Relaxed crystal structures

K2PtBi2 (Cmcm), relaxed in r2SCAN+rVV10:
{"group": "Cmcm", "cell": {"a": 6.935, "b": 14.628, "c": 6.52}, "sites": [["K", "4c", 0, 0.8119, 0.25], ["K", "4c", 0, 0.4009, 0.25], ["Pt", "4a", 0, 0, 0], ["Bi", "8g", 0.2174, 0.1107, 0.25]]}

KSnBi (P63mc), relaxed in r2SCAN+rVV10:
{"group": "P6_3mc", "cell": {"a": 4.474, "c": 13.155}, "sites": [["K", "2a", 0, 0, 0], ["Bi", "2b", "1/3", "2/3", 0.1942], ["Sn", "2b", "1/3", "2/3", 0.8067]]}

KPbBi (P63mc), relaxed in r2SCAN+rVV10:
{"group": "P6_3mc", "cell": {"a": 4.636, "c": 12.538}, "sites": [["Pb", "2a", 0, 0, 0], ["K", "2b", "1/3", "2/3", 0.1978], ["Bi", "2b", "1/3", "2/3", 0.8806]]}

KPbBi (Pnma), relaxed in r2SCAN+rVV10:
{"group": "Pnma", "cell": {"a": 8.267, "b": 5.4, "c": 9.86}, "sites": [["K", "4c", 0.0092, 0.25, 0.6918], ["Pb", "4c", 0.1621, 0.25, 0.0724], ["Bi", "4c", 0.781, 0.25, 0.1036]]}

K2PtBi2 (Cmcm), relaxed in r2SCANh:
{"group": "Cmcm", "cell": {"a": 6.844, "b": 14.799, "c": 6.63}, "sites": [["K", "4c", 0, 0.8126, 0.25], ["K", "4c", 0, 0.4006, 0.25], ["Pt", "4a", 0, 0, 0], ["Bi", "8g", 0.2209, 0.1073, 0.25]]}

K2PtBi2 (P4/mbm), relaxed in r2SCAN+rVV10:
{"group": "P4/mbm", "cell": {"a": 7.253, "c": 5.826}, "sites": [["Pt", "2a", 0, 0, 0], ["Bi", "4g", 0.1495, 0.6495, 0], ["K", "4h", 0.6691, 0.1691, 0.5]]}

K2PtBi2 (P21/c), relaxed in r2SCAN+rVV10:
{"group": "P2_1/c", "cell": {"a": 6.475, "b": 6.729, "c": 6.968, "beta": 81.17}, "sites": [["Pt", "2a", 0, 0, 0], ["Bi", "4e", 0.1257, 0.1363, 0.6198], ["K", "4e", 0.3855, 0.8176, 0.189]]}

K3Au3Bi2 (Cmce), relaxed in r2SCAN+rVV10:
{"group": "Cmce", "cell": {"a": 6.668, "b": 20.55, "c": 7.818}, "sites": [["Bi", "8f", 0, 0.1302, -0.0281], ["Au", "4a", 0, 0, 0], ["Au", "8e", 0.25, 0.1355, 0.25], ["K", "4b", 0.5, 0, 0], ["K", "8f", 0, 0.7046, 0.9267]]}

K3Au3Bi2 (C2/m), relaxed in r2SCAN+rVV10:
{"group": "C2/m", "cell": {"a": 20.293, "b": 6.685, "c": 7.901, "beta": 101.24}, "sites": [["Bi", "4i", 0.1237, 0, 0.9142], ["Bi", "4i", 0.6297, 0, 0.4666], ["Au", "2a", 0, 0, 0], ["Au", "2d", 0, 0.5, 0.5], ["Au", "8j", 0.1323, 0.231, 0.2068], ["K", "2b", 0, 0.5, 0], ["K", "2c", 0, 0, 0.5], ["K", "4i", 0.6971, 0, 0.9099], ["K", "4i", 0.2058, 0, 0.5675]]}
